Relaxed crystal structures

Na2(BF4)F (I41/amd), relaxed in r2SCAN+rVV10:
{"group": "I4_1/amd", "origin": 2, "cell": {"a": 5.7, "c": 12.791}, "sites": [["Na", "8c", 0, 0, 0], ["B", "4b", 0, 0.25, 0.375], ["F", "4a", 0, 0.75, 0.125], ["F", "16h", 0, 0.0481, 0.3122]]}

Na2AlF5 (P4/mmm), relaxed in r2SCAN+rVV10:
{"group": "P4/mmm", "cell": {"a": 5.394, "c": 3.55}, "sites": [["Na", "2e", 0, 0.5, 0.5], ["Al", "1a", 0, 0, 0], ["F", "1b", 0, 0, 0.5], ["F", "4j", 0.2331, 0.2331, 0]]}

LiBe2F5 (Ccc2), relaxed in r2SCAN+rVV10:
{"group": "Ccc2", "cell": {"a": 5.564, "b": 13.893, "c": 4.886}, "sites": [["Li", "4b", 0, 0.5, 0.217], ["Be", "8d", 0.1477, 0.1479, 0.0299], ["F", "4c", 0.25, 0.25, 0.9834], ["F", "8d", 0.0732, 0.1356, 0.3366], ["F", "8d", 0.3363, 0.0715, 0.9658]]}

LiBe2F5 (Ccc2), relaxed in r2SCAN+rVV10:
{"group": "Ccc2", "cell": {"a": 8.515, "b": 12.847, "c": 5.056}, "sites": [["Li", "4a", 0, 0, 0.25], ["Be", "8d", 0.0833, 0.2091, 0.0001], ["F", "4c", 0.25, 0.25, 0.9438], ["F", "8d", 0.0268, 0.2489, 0.2748], ["F", "8d", 0.081, 0.0892, -0.0001]]}

NaBe2F5 (P321), relaxed in r2SCAN+rVV10:
{"group": "P321", "cell": {"a": 4.499, "c": 4.727}, "sites": [["Na", "1b", 0, 0, 0.5], ["Be", "2d", "1/3", "2/3", 0.1209], ["F", "2d", "1/3", "2/3", 0.4333], ["F", "3e", 0.3512, 0, 0]]}

NaBe2F5 (C2), relaxed in r2SCAN+rVV10:
{"group": "C2", "cell": {"a": 7.648, "b": 4.442, "c": 5.74, "beta": 103.87}, "sites": [["Na", "2b", 0, 0.91, 0.5], ["Be", "4c", 0.6792, 0.0427, 0.0977], ["F", "4c", 0.712, 0.1686, 0.3437], ["F", "4c", 0.8282, 0.8008, 0.0938], ["F", "2a", 0, 0.3682, 0]]}

LiBe2F5 (C2), relaxed in r2SCAN+rVV10:
{"group": "C2", "cell": {"a": 7.969, "b": 4.269, "c": 5.346, "beta": 101.3}, "sites": [["Li", "2b", 0, 0.83, 0.5], ["Be", "4c", 0.6699, 0.0569, 0.0986], ["F", "4c", 0.6714, 0.2171, 0.3449], ["F", "4c", 0.8172, 0.8087, 0.1172], ["F", "2a", 0, 0.3763, 0]]}

LiBe2F5 (C2), relaxed in r2SCAN+rVV10:
{"group": "C2", "cell": {"a": 8.315, "b": 4.205, "c": 5.865, "beta": 125.71}, "sites": [["Li", "2b", 0, 0.512, 0.5], ["Be", "4c", 0.7038, 0.0373, 0.1143], ["F", "4c", 0.7974, 0.225, 0.3742], ["F", "4c", 0.8407, 0.7545, 0.1424], ["F", "2a", 0, 0.3846, 0]]}

LiBe2F5 (C2), relaxed in r2SCAN:
{"group": "C2", "cell": {"a": 8.41, "b": 4.241, "c": 5.963, "beta": 125.98}, "sites": [["Li", "2b", 0, 0.512, 0.5], ["Be", "4c", 0.7038, 0.0407, 0.1116], ["F", "4c", 0.7987, 0.2258, 0.3692], ["F", "4c", 0.8369, 0.7545, 0.1401], ["F", "2a", 0, 0.3971, 0]]}

LiBe2F5 (P21), relaxed in r2SCAN+rVV10:
{"group": "P2_1", "cell": {"a": 5.856, "b": 4.278, "c": 6.855, "beta": 98.57}, "sites": [["Li", "2a", 0.1492, 0, 0.172], ["Be", "2a", 0.1585, 0.5372, 0.5105], ["Be", "2a", 0.3533, 0.5097, 0.919], ["F", "2a", 0.0315, 0.2443, 0.406], ["F", "2a", 0.1445, 0.6689, -0.0239], ["F", "2a", 0.3046, 0.4047, 0.7025], ["F", "2a", 0.2711, 0.7195, 0.3691], ["F", "2a", 0.4176, 0.2126, 0.0552]]}

LiBe2F5 (C2221), relaxed in r2SCAN+rVV10:
{"group": "C222_1", "cell": {"a": 18.113, "b": 4.307, "c": 4.463}, "sites": [["Li", "4a", 0.7544, 0, 0], ["Be", "4a", 0.9524, 0, 0], ["Be", "4a", 0.3541, 0, 0], ["F", "4b", 0, 0.1487, 0.25], ["F", "8c", 0.9041, 0.7469, 0.1532], ["F", "8c", 0.8035, 0.3172, 0.2141]]}

LiBe2F5 (C2/c), relaxed in r2SCAN+rVV10:
{"group": "C2/c", "cell": {"a": 14.134, "b": 5.31, "c": 4.687, "beta": 99.24}, "sites": [["Li", "4e", 0, 0.4075, 0.25], ["Be", "8f", 0.1464, 0.156, -0.095], ["F", "4c", 0.25, 0.25, 0], ["F", "8f", 0.131, 0.094, 0.5732], ["F", "8f", 0.0745, 0.3479, 0.9742]]}

LiBe2F5 (P21), relaxed in r2SCAN+rVV10:
{"group": "P2_1", "cell": {"a": 4.866, "b": 4.584, "c": 7.925, "beta": 107.43}, "sites": [["Li", "2a", 0.2483, 0, -0.001], ["Be", "2a", 0.1562, 0.4907, 0.7819], ["Be", "2a", 0.3353, 0.1478, 0.5116], ["F", "2a", 0.0025, 0.3181, 0.8929], ["F", "2a", 0.0617, 0.1908, 0.3538], ["F", "2a", 0.2921, 0.2596, 0.6849], ["F", "2a", 0.3937, 0.6837, 0.8983], ["F", "2a", 0.4151, 0.8205, 0.5258]]}

LiBe2F5 (P21), relaxed in r2SCAN:
{"group": "P2_1", "cell": {"a": 4.9, "b": 4.644, "c": 7.948, "beta": 107.42}, "sites": [["Li", "2a", 0.2484, 0, -0.0019], ["Be", "2a", 0.1555, 0.4918, 0.7829], ["Be", "2a", 0.3344, 0.1575, 0.5102], ["F", "2a", 0.0052, 0.3201, 0.8944], ["F", "2a", 0.0618, 0.1897, 0.3519], ["F", "2a", 0.2872, 0.2658, 0.6826], ["F", "2a", 0.3925, 0.6814, 0.8991], ["F", "2a", 0.4236, 0.8369, 0.5277]]}
